Relaxed surfaces of WTe2 (Pmn21)

Miller indices refer to the conventional cell with roughly a = 3.5 Å, b = 6.2 Å, c = 14.0 Å. A slab's termination, or an adsorbate's site, needn't be the most stable one. Unless it was free, the lattice is the bulk crystal's, which may come from another functional.

A (001) slab (8 Te and 4 W atoms), relaxed in r2SCAN+rVV10 with the first 4 atoms held:
12
Lattice="3.4996 0 0 0 6.2778 0 0 0 26.0876" pbc="T T F"
Te 0 4.146 10.903
Te 1.75 0.972 11.527
Te 1.75 4.303 14.561
Te 0 1.205 15.184
Te 0 1.974 7.375
Te 1.75 5.069 7.981
W 1.75 2.586 9.343
W 0 0.354 9.555
W 0 3.689 16.533
W 1.75 5.921 16.744
Te 1.75 2.126 18.106
Te 0 5.31 18.712

A (112) slab (32 Te and 16 W atoms), relaxed in r2SCAN+rVV10 with the first 14 atoms held:
48
Lattice="7.1874 0 0 3.408 15.6269 0 0 0 26.6615" pbc="T T F"
W 2.617 3.893 11.763
W 7.004 3.525 12.087
Te 9.105 12.688 12.901
Te 6.686 0.996 12.996
W 6.89 10.951 12.998
Te 5.48 13.269 13.13
Te 3.128 1.561 13.258
Te 4.789 4.661 13.405
Te 5.504 8.655 13.359
W 4.09 10.973 13.489
Te 9.062 9.236 13.585
Te 1.226 5.228 13.665
W 0.913 2.697 14.576
W 5.3 2.329 14.9
Te 3.014 4.479 7.135
Te 6.594 4.619 7.54
W 1.572 4.701 9.324
W 4.488 4.779 9.284
Te 3.639 13.554 9.527
Te 7.207 14.103 9.564
Te 1.178 2.229 10.102
Te 4.805 2.51 10.434
Te 7.229 9.919 10.46
W 8.668 12.131 10.469
Te 6.648 5.978 10.558
Te 3.69 10.401 10.632
W 5.791 12.202 10.742
Te 3.05 6.419 10.807
Te 7.417 11.521 15.715
W 5.24 9.781 15.808
Te 3.802 12.072 15.947
Te 8.285 15.433 15.864
Te 1.279 0.248 16.115
Te 3.1 3.691 16.24
Te 3.874 7.435 16.171
Te 7.409 7.889 16.171
W 2.439 9.781 16.224
Te 6.736 3.989 16.577
W 3.441 1.434 17.4
W 6.351 1.519 17.351
W 3.467 8.507 18.509
W 7.739 8.522 18.612
Te 5.579 10.288 18.671
Te 9.177 10.758 18.748
Te 1.327 1.605 19.14
Te 4.91 1.827 19.533
Te 5.629 7.072 19.597
Te 2.03 6.642 19.695

A (011) slab (16 Te and 8 W atoms), relaxed in r2SCAN+rVV10 with the first 10 atoms held:
24
Lattice="3.4996 0 0 0 15.6919 0 0 0 26.5619" pbc="T T F"
W 1.75 6.055 11.384
W 1.75 13.786 11.65
Te 0 11.731 11.874
Te 0 0.149 12.455
Te 1.75 8.287 13.124
Te 0 5.249 13.438
Te 1.75 13.545 14.469
Te 1.75 1.96 15.046
W 0 7.48 15.179
W 0 15.599 15.274
Te 1.75 5.286 7.284
Te 1.75 11.268 8.32
Te 1.75 15.019 9.168
W 0 5.064 9.386
W 0 12.999 9.544
Te 0 7.656 10.056
Te 1.75 3.399 10.598
Te 0 10.139 15.966
Te 1.75 5.884 16.514
W 1.75 8.475 17.178
W 1.75 0.693 17.377
Te 0 14.363 17.753
Te 0 2.433 18.589
Te 0 8.252 19.28

A (111) slab (32 Te and 16 W atoms), relaxed in r2SCAN+rVV10 with the first 19 atoms held:
48
Lattice="7.1874 0 0 1.704 14.7027 0 0 0 26.5467" pbc="T T F"
Te 3.776 0.452 11.133
W 6.89 12.855 11.447
W 2.617 5.691 11.585
W 4.09 12.97 11.924
W 7.004 5.391 11.974
Te 5.504 10.67 12.241
Te 1.875 11.283 12.351
Te 4.789 6.758 13.05
Te 1.226 7.365 13.197
Te 6.686 3.083 13.35
Te 3.128 3.688 13.499
Te 7.401 13.906 14.01
Te 3.776 14.519 14.123
W 5.186 12.219 14.437
W 0.913 5.055 14.575
W 2.386 12.335 14.914
W 5.3 4.756 14.964
Te 3.8 10.034 15.231
Te 7.358 10.647 15.341
Te 3.015 5.285 6.95
Te 6.596 5.594 7.29
Te 5.594 0.637 7.523
Te 1.992 0.199 7.672
W 8.768 13.662 8.903
W 1.573 6.018 9.028
W 4.482 6.093 8.965
W 5.861 13.695 9.002
Te 7.336 11.431 9.157
Te 3.744 11.925 9.197
Te 6.647 7.513 9.989
Te 3.045 7.988 10.155
Te 1.183 3.741 10.258
Te 4.82 4.097 10.533
Te 0.203 0.03 11.192
Te 3.1 6.348 16.015
Te 6.737 6.709 16.286
Te 4.874 2.458 16.389
Te 1.275 2.939 16.557
Te 5.593 13.314 17.135
Te 2.052 13.824 17.217
W 3.486 11.531 17.371
W 6.347 4.43 17.518
W 3.44 4.353 17.584
W 7.802 11.649 17.631
Te 2.062 9.823 18.815
Te 5.632 10.453 18.841
Te 1.324 4.855 19.256
Te 4.906 5.153 19.601

A (012) slab (24 Te and 12 W atoms), relaxed in r2SCAN+rVV10 with the first 19 atoms held:
36
Lattice="3.4996 0 0 0 19.0911 0 0 0 31.1326" pbc="T T F"
Te 1.75 3.026 12.099
W 1.75 9.956 12.103
Te 1.75 7.249 12.323
Te 1.75 18.027 12.787
W 0 1.138 12.936
Te 1.75 12.608 13.089
Te 0 9.807 14.304
W 1.75 2.445 14.755
Te 0 4.648 14.904
Te 0 15.169 15.074
W 0 12.458 15.291
Te 0 0.554 15.588
Te 1.75 7.155 16.828
W 1.75 14.085 16.832
Te 1.75 11.378 17.053
Te 1.75 3.065 17.516
W 0 5.266 17.665
Te 1.75 16.737 17.818
Te 0 13.935 19.033
Te 1.75 17.658 7.312
Te 1.75 13.85 7.783
W 0 15.891 8.358
Te 1.75 7.799 8.534
W 1.75 17.348 10.062
Te 0 0.467 10.16
Te 0 11.02 10.322
W 0 8.347 10.578
Te 0 15.493 10.993
W 1.75 6.647 19.436
Te 0 0.296 19.916
W 0 16.612 20
Te 0 8.668 20.079
Te 0 4.833 20.402
W 1.75 18.189 21.587
Te 1.75 15.52 21.754
Te 0 18.647 23.651

A (110) slab (32 Te and 16 W atoms), relaxed in r2SCAN+rVV10 with the first 18 atoms held:
48
Lattice="7.1874 0 0 0 14.3814 0 0 0 27.3616" pbc="T T F"
W 7.004 7.193 11.657
Te 0.213 1.563 11.879
Te 3.776 2.187 11.861
Te 4.789 8.754 12.426
Te 1.226 9.378 12.443
W 5.186 0.003 12.647
W 2.386 0.215 13.09
Te 6.686 5.221 13.484
Te 3.128 5.844 13.503
Te 3.8 12.412 13.878
Te 0.171 13.035 13.858
W 0.913 7.405 14.272
W 5.3 7.193 14.714
Te 5.697 1.563 14.935
Te 2.072 2.187 14.918
Te 3.085 8.754 15.483
Te 6.71 9.378 15.5
W 3.482 0.003 15.704
Te 3.015 5.956 6.789
Te 6.605 6.31 7.059
Te 5.493 1.651 8.338
Te 1.921 0.968 8.407
W 4.493 7.173 8.579
W 1.574 7.112 8.662
Te 6.654 8.804 9.244
Te 3.047 9.268 9.347
W 6.93 0.086 9.857
W 4.067 0.26 10.09
Te 1.175 5.178 10.369
Te 4.823 5.593 10.552
Te 5.498 12.427 10.723
Te 1.953 12.958 10.711
W 2.593 7.368 11.28
W 0.705 0.177 16.082
Te 4.988 5.236 16.639
Te 1.345 5.767 16.65
Te 5.663 12.783 16.81
Te 2.124 12.369 16.992
W 6.419 7.451 17.271
W 3.556 7.277 17.505
Te 0.251 2.078 18.015
Te 3.832 1.613 18.117
W 1.725 14.303 18.7
W 5.993 14.364 18.782
Te 1.378 8.159 18.955
Te 4.993 8.842 19.024
Te 3.881 13.501 20.303
Te 0.283 13.147 20.573

A (130) slab (56 Te and 28 W atoms), relaxed in r2SCAN+rVV10:
84
Lattice="12.2327 0 0 0 14.3814 0 0 0 28.1432" pbc="T T F"
Te 3.921 6.141 7.019
Te 12.087 8.58 7.103
Te 8.431 1.275 7.795
Te 4.405 13.119 7.92
W 1.877 7.36 8.135
Te 8.834 8.117 8.652
W 6.412 0.024 8.918
Te 6.935 6.048 9.099
Te 0.743 5.217 9.196
W 4.449 7.291 9.354
Te 2.886 9.449 9.43
Te 1.132 13.587 9.451
W 11.211 7.201 9.556
Te 11.479 1.306 9.833
Te 5.258 2.161 9.962
W 8.984 0.13 10.128
Te 7.45 12.346 10.237
W 3.51 0.155 10.342
W 1.592 7.41 10.745
Te 9.948 5.196 10.826
Te 6.056 8.893 10.907
Te 11.992 9.413 10.858
Te 3.803 5.634 11.181
W 8.117 7.092 11.471
W 6.109 14.363 11.532
Te 2.22 2.16 11.587
Te 4.293 12.348 11.683
Te 10.563 12.879 11.689
Te 8.318 1.782 11.945
W 0.385 0.293 12.246
W 10.997 7.35 12.214
Te 6.924 5.163 12.823
Te 9.025 9.201 12.773
Te 0.84 5.757 12.895
Te 2.839 8.725 12.904
W 3.276 0.038 12.998
W 5.232 7.26 13.07
Te 1.309 12.574 13.55
Te 11.455 2.262 13.582
Te 5.345 1.637 13.682
Te 7.371 13.074 13.69
W 9.763 0.159 13.832
W 7.63 7.35 14.312
Te 10.022 5.883 14.453
Te 12.048 8.828 14.462
Te 3.851 5.383 14.593
Te 5.938 9.452 14.561
W 12.16 0.07 15.073
W 1.884 7.229 15.145
Te 2.321 1.534 15.239
Te 4.32 12.947 15.248
Te 10.469 12.354 15.32
Te 8.367 2.01 15.37
W 6.396 0.16 15.93
W 4.775 7.484 15.897
Te 9.074 8.973 16.198
Te 0.867 5.157 16.46
Te 6.829 5.689 16.454
W 11.284 7.172 16.611
Te 2.94 9.351 16.556
W 9.275 14.282 16.672
Te 1.357 12.824 16.962
Te 11.337 1.703 17.236
Te 5.4 2.222 17.285
Te 7.444 12.387 17.317
W 3.568 0.22 17.399
W 1.65 7.346 17.801
Te 9.943 5.156 17.907
W 8.408 7.32 18.015
Te 12.134 9.352 18.181
Te 5.914 8.496 18.31
W 6.182 0.01 18.587
Te 2.274 2.258 18.713
Te 4.027 6.397 18.692
W 0.711 0.1 18.789
Te 4.417 12.408 18.947
Te 10.457 13.239 19.044
W 10.981 7.215 19.225
Te 8.558 0.926 19.492
W 3.283 0.169 20.009
Te 0.755 5.928 20.223
Te 8.961 8.466 20.348
Te 5.305 1.389 21.04
Te 1.239 13.332 21.124
